Relaxed structures from a DFT study of an adlayer of cod on Rh(111)

They can include metastable forms and reference structures, such as a clean host or a free molecule. Learned potentials proposed many of the starting structures, and made any amorphous part.

A slab (C64H96Rh100), relaxed in rev-vdW-DF2 with the first 50 atoms held:
260
Lattice="13.4753 0 0 -6.7377 11.67 0 0 0 27.5" pbc="T T F"
Rh 0 1.556 6
Rh 2.695 1.556 6
Rh 5.39 1.556 6
Rh 8.085 1.556 6
Rh 10.78 1.556 6
Rh -1.347 3.89 6
Rh 1.348 3.89 6
Rh 4.043 3.89 6
Rh 6.738 3.89 6
Rh 9.433 3.89 6
Rh -2.695 6.224 6
Rh 0 6.224 6
Rh 2.695 6.224 6
Rh 5.39 6.224 6
Rh 8.085 6.224 6
Rh -4.043 8.558 6
Rh -1.347 8.558 6
Rh 1.348 8.558 6
Rh 4.043 8.558 6
Rh 6.738 8.558 6
Rh -5.39 10.892 6
Rh -2.695 10.892 6
Rh 0 10.892 6
Rh 2.695 10.892 6
Rh 5.39 10.892 6
Rh 1.348 0.778 8.2
Rh 4.043 0.778 8.2
Rh 6.738 0.778 8.2
Rh 9.433 0.778 8.2
Rh 12.128 0.778 8.2
Rh 0 3.112 8.2
Rh 2.695 3.112 8.2
Rh 5.39 3.112 8.2
Rh 8.085 3.112 8.2
Rh 10.78 3.112 8.2
Rh -1.347 5.446 8.2
Rh 1.348 5.446 8.2
Rh 4.043 5.446 8.2
Rh 6.738 5.446 8.2
Rh 9.433 5.446 8.2
Rh -2.695 7.78 8.2
Rh 0 7.78 8.2
Rh 2.695 7.78 8.2
Rh 5.39 7.78 8.2
Rh 8.085 7.78 8.2
Rh -4.043 10.114 8.2
Rh -1.347 10.114 8.2
Rh 1.348 10.114 8.2
Rh 4.043 10.114 8.2
Rh 6.738 10.114 8.2
Rh 1.365 2.334 10.322
Rh 9.415 2.331 10.346
Rh 5.401 9.319 10.348
Rh -6.723 11.652 10.342
Rh 4.041 11.662 10.332
Rh 8.066 0.024 10.384
Rh -1.349 2.347 10.357
Rh 4.06 2.341 10.408
Rh 6.727 2.319 10.425
Rh 0.003 4.671 10.366
Rh 2.705 4.669 10.405
Rh 5.369 4.654 10.406
Rh 8.054 4.665 10.355
Rh 10.769 4.684 10.363
Rh -4.053 7.021 10.381
Rh -1.356 7.01 10.367
Rh 1.348 7 10.373
Rh 4.044 6.985 10.365
Rh 6.733 6.994 10.377
Rh -5.37 9.319 10.381
Rh -2.708 9.325 10.368
Rh -0.006 9.335 10.412
Rh 2.684 9.333 10.359
Rh -4.033 11.663 10.373
Rh -1.35 11.668 10.403
Rh -0.062 1.538 12.459
Rh 2.65 1.586 12.521
Rh 10.785 1.556 12.459
Rh 1.289 3.877 12.521
Rh 6.676 3.876 12.546
Rh 9.386 3.894 12.457
Rh -0.02 6.244 12.494
Rh 8.085 6.224 12.503
Rh -1.391 8.539 12.545
Rh 4.064 8.588 12.481
Rh -5.367 10.806 12.524
Rh -2.765 10.838 12.538
Rh 2.702 10.903 12.491
Rh 5.402 10.881 12.482
Rh -1.391 3.931 12.616
Rh 2.662 6.249 12.639
Rh 5.379 6.248 12.627
Rh -2.738 6.273 12.63
Rh 6.776 8.533 12.608
Rh 1.412 8.59 12.619
Rh 0.019 10.896 12.601
Rh 5.348 1.476 12.731
Rh 3.963 3.886 12.841
Rh 8.151 1.59 12.905
Rh -3.792 8.751 13.789
H 0.465 0.928 14.226
H 1.205 3.249 14.346
C 2.021 2.443 14.362
H -1.555 10.323 14.36
C -0.708 11.018 14.548
C -2.039 4.219 14.599
C -2.612 5.572 14.594
C 2.29 6.795 14.647
C 5.614 6.936 14.631
C 6.583 8.042 14.637
C 1.947 8.223 14.642
H 10.914 0.019 14.724
H 10.661 3.456 14.663
H 8.772 5.192 14.662
C 5.49 0.705 14.755
C 8.993 1.049 14.829
H 4.14 2.445 14.785
C 3.285 3.112 14.801
H 9.214 3.106 14.797
H 0.253 6.259 14.794
H 1.971 0.323 14.855
C 1.304 1.196 14.946
C 8.437 2.355 14.937
H -1.868 6.298 14.925
H 4.616 7.303 14.867
H 7.58 7.677 14.911
H 0.882 8.348 14.893
H 5.397 9.83 14.942
H 6.3 1.394 14.955
H 11.047 1.754 14.975
H 8.383 0.205 15.115
H 5.428 4.842 15.129
H 3.259 6.565 15.099
C 10.438 0.875 15.241
H 1.369 4.959 15.207
H 2.784 10.153 15.217
H -0.374 3.141 15.293
H 7.041 5.536 15.268
C 9.538 5.688 15.301
C 1.209 6.027 15.323
H 3.876 8.821 15.32
H 7.087 9.975 15.349
H 1.05 10.147 15.289
H 9.225 6.733 15.354
C 6.236 9.29 15.421
C 5.984 5.731 15.466
C 2.838 9.095 15.508
H 3.492 0.97 15.615
C -0.998 3.96 15.657
H -0.372 4.833 15.72
H -2.286 9.783 15.708
C 0.112 10.464 15.719
H 6.419 2.719 15.768
H 7.526 4.005 15.775
C -2.806 8.833 15.76
C 4.481 0.64 15.927
H -1.02 7.673 15.94
C 7.474 2.935 15.951
H 3.242 4.96 15.996
C 3.254 3.874 16.139
C -4.174 8.988 16.059
H -0.361 9.547 16.083
H 0.087 0.068 16.227
H -0.38 1.727 16.195
H -2.388 11.254 16.163
C 0.5 1.084 16.269
H -4.381 11.118 16.349
H 1.155 3.539 16.402
H 8.77 8.086 16.379
H 7.11 0.753 16.518
H 9.57 3.925 16.499
C -1.955 7.837 16.494
H -2.441 6.873 16.59
C 10.579 0.566 16.747
H 4.193 3.685 16.672
C 9.448 4.998 16.678
C 1.016 6.45 16.811
H 0.556 7.443 16.769
H 4.861 8.464 16.831
H 11.658 0.49 16.945
C 5.821 8.985 16.89
C -4.592 10.187 16.874
H 3.488 11.207 16.879
C 0.457 11.406 16.894
H 11.221 2.857 17.034
C 2.039 3.532 17.041
H 8.424 5.169 17.026
C 5.747 5.892 16.991
C 2.525 8.985 17.038
C -1.456 3.607 17.094
H 4.714 6.246 17.126
H -5.657 10.181 17.095
H 1.514 11.279 17.136
H 5.309 2.261 17.167
H 1.445 9.135 17.173
C 4.761 1.32 17.295
H 0.274 5.789 17.283
H 5.781 4.886 17.442
H 5.628 9.942 17.409
C 7.742 2.721 17.475
C 1.15 1.28 17.599
H -0.614 3.116 17.602
H 3.012 9.817 17.561
H 3.783 1.627 17.675
H 1.902 4.365 17.731
C 2.212 6.603 17.697
C 6.715 8.123 17.726
C 10.366 5.335 17.798
C 6.685 6.784 17.751
C 2.897 7.746 17.784
C 10.005 1.359 17.895
H 6.932 2.13 17.922
C 1.917 2.327 17.92
H 7.596 3.708 17.94
C -1.592 8.284 17.945
H -1.209 9.315 17.919
H -2.776 10.551 17.948
C -1.944 4.707 17.987
C 8.958 2.158 18.156
C -3.802 10.266 18.204
C -0.286 11.372 18.188
H -0.755 7.652 18.278
H 0.947 0.516 18.354
C 5.392 0.491 18.383
H 2.521 5.79 18.355
H 7.403 6.293 18.418
H 7.438 8.613 18.379
H -3.447 6.094 18.503
H 3.724 7.81 18.498
H 10.618 1.177 18.789
H -4.208 11.104 18.791
H 2.332 2.392 18.933
H -1.334 4.963 18.862
C -2.678 8.2 18.985
H 0.12 10.779 19.015
C -3.7 9.059 19.083
H 8.914 2.457 19.212
H 4.923 0.535 19.372
H 4.623 3.4 19.513
H 6.84 4.602 19.666
H -2.595 7.399 19.726
H 4.757 5.89 19.838
H -4.434 8.924 19.885
C 4.966 3.822 20.473
C 6.434 4.071 20.536
H 3.262 5.208 20.503
C 4.354 5.26 20.651
H 6.921 6.793 20.665
H 8.813 5.416 21.126
H 4.622 3.165 21.289
C 7.084 4.21 21.698
C 7.099 6.638 21.741
C 8.017 5.378 21.889
C 4.64 5.889 21.997
H 7.614 7.537 22.12
C 5.77 6.464 22.451
H 6.665 3.751 22.599
H 3.81 5.834 22.71
H 8.501 5.359 22.877
H 5.748 6.821 23.487

A slab (C64H96Rh100), relaxed in rev-vdW-DF2 with the first 50 atoms held:
260
Lattice="13.4753 0 0 -6.7377 11.67 0 0 0 27.5" pbc="T T F"
Rh 0 1.556 6
Rh 2.695 1.556 6
Rh 5.39 1.556 6
Rh 8.085 1.556 6
Rh 10.78 1.556 6
Rh -1.347 3.89 6
Rh 1.348 3.89 6
Rh 4.043 3.89 6
Rh 6.738 3.89 6
Rh 9.433 3.89 6
Rh -2.695 6.224 6
Rh 0 6.224 6
Rh 2.695 6.224 6
Rh 5.39 6.224 6
Rh 8.085 6.224 6
Rh -4.043 8.558 6
Rh -1.347 8.558 6
Rh 1.348 8.558 6
Rh 4.043 8.558 6
Rh 6.738 8.558 6
Rh -5.39 10.892 6
Rh -2.695 10.892 6
Rh 0 10.892 6
Rh 2.695 10.892 6
Rh 5.39 10.892 6
Rh 1.348 0.778 8.2
Rh 4.043 0.778 8.2
Rh 6.738 0.778 8.2
Rh 9.433 0.778 8.2
Rh 12.128 0.778 8.2
Rh 0 3.112 8.2
Rh 2.695 3.112 8.2
Rh 5.39 3.112 8.2
Rh 8.085 3.112 8.2
Rh 10.78 3.112 8.2
Rh -1.347 5.446 8.2
Rh 1.348 5.446 8.2
Rh 4.043 5.446 8.2
Rh 6.738 5.446 8.2
Rh 9.433 5.446 8.2
Rh -2.695 7.78 8.2
Rh 0 7.78 8.2
Rh 2.695 7.78 8.2
Rh 5.39 7.78 8.2
Rh 8.085 7.78 8.2
Rh -4.043 10.114 8.2
Rh -1.347 10.114 8.2
Rh 1.348 10.114 8.2
Rh 4.043 10.114 8.2
Rh 6.738 10.114 8.2
Rh 1.369 2.337 10.319
Rh 12.109 2.343 10.339
Rh -5.375 9.323 10.336
Rh 5.375 9.326 10.347
Rh -4.018 11.664 10.336
Rh 4.015 11.659 10.345
Rh 6.736 11.668 10.319
Rh 5.419 0.007 10.396
Rh 8.072 0.014 10.42
Rh 4.081 2.344 10.388
Rh 6.75 2.318 10.416
Rh 9.404 2.326 10.361
Rh -0.004 4.668 10.355
Rh 2.708 4.681 10.384
Rh 5.379 4.651 10.386
Rh 8.065 4.673 10.388
Rh 10.77 4.666 10.354
Rh -1.354 7.02 10.367
Rh 1.349 7.02 10.372
Rh 4.043 7.009 10.385
Rh 6.742 6.998 10.399
Rh 9.405 6.983 10.389
Rh -2.676 9.331 10.37
Rh 2.683 9.328 10.418
Rh 0.004 9.338 10.473
Rh -0.022 1.544 12.447
Rh -5.363 10.917 12.43
Rh 10.788 1.519 12.481
Rh 2.705 1.587 12.47
Rh 6.717 3.817 12.546
Rh 1.311 3.891 12.465
Rh 9.39 3.863 12.486
Rh -2.742 6.19 12.49
Rh -0.014 6.229 12.477
Rh 5.362 6.194 12.513
Rh 6.765 8.565 12.51
Rh -2.703 10.913 12.499
Rh 2.689 10.909 12.544
Rh 5.408 10.87 12.51
Rh -1.354 3.882 12.644
Rh 2.664 6.275 12.61
Rh -4.04 8.564 12.572
Rh 3.959 3.917 12.723
Rh -1.388 8.451 12.695
Rh 4.075 8.546 12.707
Rh -0.048 10.927 12.697
Rh 5.408 1.556 12.841
Rh 1.397 8.605 12.764
Rh 7.995 6.149 12.952
Rh 8.237 1.563 13.214
H 6.772 9.18 14.264
C 5.854 9.912 14.283
H 1.563 0.408 14.425
C 2.449 2.249 14.41
H 1.471 2.765 14.39
H -2.044 10.811 14.535
H 11.121 2.421 14.623
C -1.509 3.118 14.62
H 9.56 4.229 14.581
C -1.827 4.498 14.599
C 6.575 6.052 14.632
C 2.246 6.701 14.628
H 6.185 7.061 14.601
C -3.674 8.377 14.607
C -0.987 11.192 14.604
H 4.497 2.768 14.664
H 0.402 5.728 14.657
H -4.195 7.431 14.709
C -2.217 8.251 14.722
C 4.698 9.119 14.692
H 12.634 0.291 14.82
C 3.5 3.213 14.751
H 4.64 5.148 14.839
C 1.608 8.025 14.844
H -1.82 9.245 14.831
H 3.794 9.709 14.817
H 3.21 0.341 14.923
H 10.01 5.85 14.931
H 0.517 7.932 14.882
H -4.211 10.39 14.903
C 5.637 0.952 14.965
H 1.716 4.64 14.992
H -1.05 5.129 15.015
H 3.261 6.656 15.042
C 2.295 0.902 15.091
H 6.599 1.437 15.051
C 10.318 4.826 15.125
H -6.102 11.071 15.067
C 8.86 0.799 15.174
H 9.541 2.71 15.2
H 5.971 4.069 15.236
C 1.361 5.646 15.206
H 0.795 10.282 15.167
C 6.31 11.019 15.21
H 0.039 1.833 15.263
C 8.605 2.188 15.302
H 8.109 4.896 15.336
C 5.618 5.106 15.324
C 7.852 5.941 15.251
H 8.041 0.136 15.386
H 3.731 11.071 15.425
H 0.322 3.566 15.452
H -0.736 6.951 15.527
C -4.256 9.467 15.485
C -0.418 2.778 15.555
C -0.192 10.371 15.616
H 10.939 1.051 15.677
H 4.629 7.259 15.72
H -5.319 9.281 15.683
H -0.5 9.334 15.669
C 10.127 0.341 15.846
C -1.702 7.339 15.845
H 6.153 8.121 15.82
H -2.341 6.476 15.931
C 5.071 8.237 15.892
H 2.229 9.848 15.9
H 3.937 1.748 16.074
H 3.255 4.918 16.146
H 3.203 8.442 16.09
C 2.187 8.768 16.058
C 3.361 3.836 16.17
C 4.767 1.091 16.255
H 6.735 2.612 16.324
H 1.556 2.75 16.348
H 4.32 0.107 16.383
C 7.805 2.778 16.448
H 7.885 3.857 16.446
H 7.735 7.725 16.433
C 1.724 0.645 16.521
H 0.716 1.038 16.506
C 8.248 6.762 16.483
H 9.308 7.02 16.451
H -2.418 9.759 16.534
H -5.172 11.247 16.544
H 10.261 3.309 16.596
C 10.266 4.403 16.614
H 0.542 6.914 16.625
H 4.306 3.651 16.685
C 1.031 5.948 16.678
H 4.914 10.565 16.692
C 5.922 10.946 16.694
C 5.512 5.599 16.81
C -3.478 9.728 16.793
H 6.948 0.347 16.863
H 6.04 6.54 16.86
C -0.849 2.693 17.041
C 2.205 3.278 17.024
H 9.312 4.704 17.035
H 0.241 5.256 16.99
H 4.465 5.843 17.029
C 0.012 10.96 17.026
H 12.584 0.303 17.062
H 11.697 2.112 17.074
H -3.685 10.732 17.148
C -1.506 7.805 17.327
H -0.978 8.759 17.336
H 0.955 10.536 17.349
C 9.899 0.153 17.395
H 1.593 4.077 17.412
C 4.868 8.518 17.428
H 8.832 0.008 17.547
C 1.738 8.566 17.548
H -0.105 2.115 17.605
C -2.15 4.745 17.602
H 4.049 9.216 17.621
C 5.22 1.477 17.697
H 0.655 8.596 17.668
C 6.642 10.161 17.741
H 3.629 10.894 17.73
H 6.19 1.934 17.751
C -1.099 3.947 17.815
C 2.012 6.125 17.802
H -0.829 7.075 17.785
C 2.261 1.046 17.862
C 8.146 2.322 17.915
H 4.548 7.578 17.883
C 6.028 4.858 17.988
C 8.109 6.283 17.994
C -3.625 8.854 17.983
H 7.768 1.308 18.07
H 4.544 2.242 18.075
C 2.46 2.333 18.139
C 6.081 9.02 18.144
H 2.114 9.437 18.103
C -2.675 7.96 18.248
C -0.869 10.873 18.24
C 10.312 1.244 18.332
H -2.302 5.604 18.253
H 9.111 6.009 18.346
C 2.253 7.355 18.253
H -5.982 10.588 18.271
H 2.414 5.284 18.369
C 9.512 2.298 18.522
H 7.525 2.965 18.546
H 5.424 4.083 18.466
C 7.173 5.255 18.545
H 7.919 7.219 18.544
H 2.402 0.27 18.622
C 5.207 0.3 18.619
H -0.418 4.171 18.645
H -4.466 9.011 18.662
H 11.251 1.146 18.883
H -0.838 9.991 18.882
H 6.455 8.46 19.006
H 2.757 2.686 19.133
H 9.802 3.101 19.205
H -2.699 7.374 19.172
H 2.833 7.499 19.169
H 7.498 4.821 19.498
H 4.665 0.347 19.568
